Relaxed point defects in Ge2Li4MgSe7 (Cc)

Each is one defect in a periodic cell, named by the atoms that it adds and removes. Nearby atoms may have rearranged, and its site needn't be the most stable one. Unless it was free, the lattice is the bulk crystal's, which may come from another functional.

Li in place of one Mg atom (Ge16Li33Mg7Se56, charge -1), relaxed in r2SCAN+rVV10:
112
Lattice="0.8182 7.0226 -10.6289 0.8182 -7.0226 -10.6289 -17.8039 0 -0.0242" pbc="T T T"
Li -4.909 1.325 -18.871
Se -10.816 1.438 -18.892
Li -10.131 -0.911 -18.301
Se -15.845 -1.198 -17.971
Li -6.24 -2.332 -17.486
Li -15.108 1.168 -17.503
Se -11.971 -2.338 -17.162
Se -3.102 1.152 -17.142
Li -2.58 -1.235 -16.586
Se -8.195 -0.984 -16.566
Li -11.463 2.25 -16.617
Se 0.717 2.518 -16.573
Ge -16.531 -2.295 -16.016
Ge -7.622 1.232 -16.007
Se -4.53 -2.477 -15.659
Se -13.433 1.033 -15.659
Ge -12.783 -1.17 -15.328
Ge -3.921 2.331 -15.314
Se -0.585 -1.26 -14.991
Se -9.494 2.236 -14.984
Mg -9.092 -2.257 -14.532
Mg -0.206 1.255 -14.539
Se -14.731 -2.353 -14.392
Se -5.832 1.151 -14.344
Li -14.19 -4.819 -13.604
Li -5.261 -1.295 -13.569
Li -14.156 2.226 -13.587
Se -2.357 -4.864 -13.533
Se -11.252 -1.355 -13.533
Se -2.351 2.157 -13.536
Li -1.659 -2.505 -12.944
Li -10.54 1.006 -12.943
Li -1.661 4.514 -12.945
Se -7.352 -2.287 -12.619
Se -16.255 1.21 -12.648
Se -7.353 4.691 -12.637
Li -15.521 -1.158 -12.181
Li -6.621 2.349 -12.152
Li -15.521 5.878 -12.171
Li -6.668 -4.668 -12.135
Se -12.449 -4.647 -11.87
Se -3.494 -1.139 -11.821
Se -12.399 2.38 -11.839
Se -3.5 5.882 -11.826
Se -8.597 -6.027 -11.252
Li -2.991 -5.772 -11.264
Se 0.305 -2.507 -11.27
Se -8.584 1.015 -11.267
Li -2.984 1.252 -11.269
Se 0.308 4.513 -11.265
Li -11.878 4.777 -11.264
Li -11.833 -2.296 -11.24
Ge -16.948 -4.711 -10.685
Ge -8.087 -1.207 -10.661
Ge -16.942 2.308 -10.693
Ge -8.049 5.845 -10.715
Se -13.823 -1.029 -10.362
Se -13.835 6.018 -10.353
Se -4.933 -4.536 -10.329
Se -4.924 2.487 -10.324
Ge -13.167 -5.824 -9.997
Ge -4.318 -2.325 -9.998
Ge -13.195 1.178 -10.019
Ge -4.32 4.704 -9.997
Se -1.006 -5.749 -9.67
Se -9.866 -2.293 -9.657
Se -0.994 1.268 -9.67
Se -9.885 4.787 -9.684
Li -9.49 -4.781 -9.246
Mg -0.619 -1.25 -9.232
Mg -9.511 2.28 -9.243
Mg -0.617 5.785 -9.23
Se -15.148 -4.661 -9.075
Se -6.24 -1.149 -9.054
Se -15.136 2.36 -9.072
Se -6.244 5.877 -9.064
Li -14.561 -2.215 -8.283
Li -5.677 1.293 -8.26
Li -14.55 4.828 -8.284
Se -2.759 -2.143 -8.215
Se -11.657 1.362 -8.229
Se -2.757 4.878 -8.218
Li -10.938 -1.018 -7.682
Li -2.075 -4.505 -7.626
Li -2.072 2.52 -7.633
Se -7.821 -4.704 -7.319
Se -16.668 -1.2 -7.341
Se -7.769 2.315 -7.312
Li -7.049 -2.38 -6.856
Li -15.945 1.163 -6.874
Se -12.804 -2.364 -6.527
Se -3.911 1.152 -6.507
Li -3.399 -1.243 -5.952
Li -12.294 2.288 -5.965
Se -9.006 -0.995 -5.947
Se -0.109 2.521 -5.947
Ge -17.35 -2.298 -5.384
Ge -8.467 1.211 -5.362
Se -14.251 1.036 -5.053
Se -5.343 -2.475 -5.018
Ge -13.605 -1.168 -4.709
Ge -4.73 2.336 -4.686
Se -1.404 -1.263 -4.362
Se -10.317 2.253 -4.363
Mg -9.921 -2.277 -3.916
Mg -1.035 1.254 -3.913
Se -15.551 -2.339 -3.755
Se -6.661 1.171 -3.733
Se -12.066 -1.336 -2.917
Li -6.092 -1.294 -2.943
Li -11.353 1.023 -2.27
Se -17.102 1.204 -2.016
